Relaxed structures from a DFT study of anatase TiO2 with 1 La for Ti and 1 Ta for Ti in 8 formula units; lowest arrangement found, stress-free

They can include metastable forms, forms that only their symmetry keeps from distorting, and reference structures, such as a clean host or a free molecule. Many lattices were held, and may come from another functional. Learned potentials proposed many of the starting structures, and made any amorphous part.

A crystal, started in the anatase structure (1 La, 16 O, 1 Ta and 6 Ti atoms), loosely relaxed in PBEsol with the lattice free:
24
Lattice="3.7676 3.8532 -0.0291 3.7705 -3.8564 -0.0275 0.0735 -0.0013 -10.4357" pbc="T T T"
Ti 3.844 -3.855 -10.362
Ti 3.774 -0.041 -10.36
O 3.894 -2.007 -10.086
O 3.65 1.842 -10.069
O 3.789 -0.08 -8.469
O 3.808 3.788 -8.471
O 5.652 1.847 -8.193
Ti 3.603 -2 -8.077
Ti 3.727 1.86 -8.127
O 1.949 1.855 -7.619
O 3.392 -2.015 -6.047
O 4.2 1.857 -6.04
La 1.907 1.797 -5.33
Ti 5.67 1.843 -4.992
O 2.032 -0.239 -4.353
O 5.775 0.023 -4.422
O 5.448 1.822 -2.856
O 5.55 -2.042 -2.802
Ti 1.817 -0.156 -2.425
Ta 5.585 -0.151 -2.439
O 3.677 -0.134 -2.002
O 7.488 -0.065 -2.033
O 1.831 -0.186 -0.404
O 5.599 0.012 -0.431

A crystal, started in the anatase structure (1 La, 16 O, 1 Ta and 6 Ti atoms), relaxed in PBEsol with the lattice free:
24
Lattice="3.8359 3.787 -0.0316 3.8241 -3.775 0.0251 0.0069 0.0678 -10.4114" pbc="T T T"
O 3.696 -1.759 -10.055
O 3.918 2.022 -10.089
O 3.779 -3.627 -8.485
O 3.898 0.149 -8.513
Ti 3.73 -1.743 -8.056
Ti 3.733 2.033 -8.083
O 5.755 -1.676 -7.723
O 1.931 -1.488 -7.612
O 3.982 1.636 -6.193
O 3.689 -2.182 -6.144
Ti 5.758 1.891 -5.641
La 1.924 1.822 -5.297
O 1.927 -0.445 -4.533
O 5.735 0.354 -4.462
O 1.913 1.886 -2.949
Ta 5.737 0.019 -2.485
O 1.893 -1.84 -2.351
Ti 1.908 -0.075 -2.392
O 3.817 0.029 -2.058
O 3.82 -3.739 -2.031
O 5.735 -0.074 -0.451
O 1.905 0.175 -0.449
Ti 3.844 -3.706 0.006
Ti 3.836 0.076 -0.022

A crystal, started in the anatase structure (1 La, 16 O, 1 Ta and 6 Ti atoms), relaxed in r2SCAN+rVV10 with the lattice free:
24
Lattice="3.8051 3.7712 -0.0666 3.803 -3.7694 0.0254 0.054 0.1155 -10.4755" pbc="T T T"
O 3.95 2.073 -10.177
O 3.686 -1.697 -10.097
O 3.802 -3.554 -8.551
O 3.946 0.214 -8.604
Ti 3.803 2.086 -8.164
Ti 3.799 -1.678 -8.109
O 5.776 -1.602 -7.78
O 1.98 -1.363 -7.618
O 4.027 1.571 -6.285
O 3.724 -2.216 -6.202
Ti 5.78 1.878 -5.713
La 1.989 1.806 -5.345
O 1.964 -0.461 -4.542
O 5.741 0.35 -4.505
O 1.946 1.88 -2.983
Ta 5.68 0.024 -2.538
Ti 1.873 -0.076 -2.426
O 5.466 1.936 -2.421
O 3.759 -0.103 -2.085
O 3.767 -3.599 -2.041
O 5.686 -0.092 -0.493
O 1.881 0.2 -0.47
Ti 3.798 -3.69 0.002
Ti 3.789 0.069 -0.047

A crystal, started in the anatase structure (1 La, 16 O, 1 Ta and 6 Ti atoms), relaxed in LDA with the lattice free:
24
Lattice="3.761 3.7308 -0.0761 3.7691 -3.7394 0.0189 0.0755 0.1198 -10.393" pbc="T T T"
O 3.925 2.052 -10.098
O 3.683 -1.684 -10.013
O 3.798 -3.524 -8.482
O 3.918 0.211 -8.54
Ti 3.836 2.069 -8.103
Ti 3.841 -1.662 -8.041
O 5.738 -1.572 -7.709
O 1.975 -1.345 -7.548
O 3.719 -2.201 -6.162
O 4.005 1.519 -6.244
Ti 5.741 1.859 -5.689
La 1.997 1.793 -5.312
O 1.956 -0.448 -4.506
O 5.711 0.337 -4.494
O 1.913 1.853 -2.977
Ta 5.609 0.031 -2.536
Ti 1.842 -0.059 -2.431
O 5.336 1.915 -2.449
O 3.701 -0.14 -2.072
O 3.724 -3.542 -2.023
O 5.621 -0.087 -0.501
O 1.856 0.186 -0.476
Ti 3.731 0.052 -0.056
Ti 3.753 -3.667 -0.004
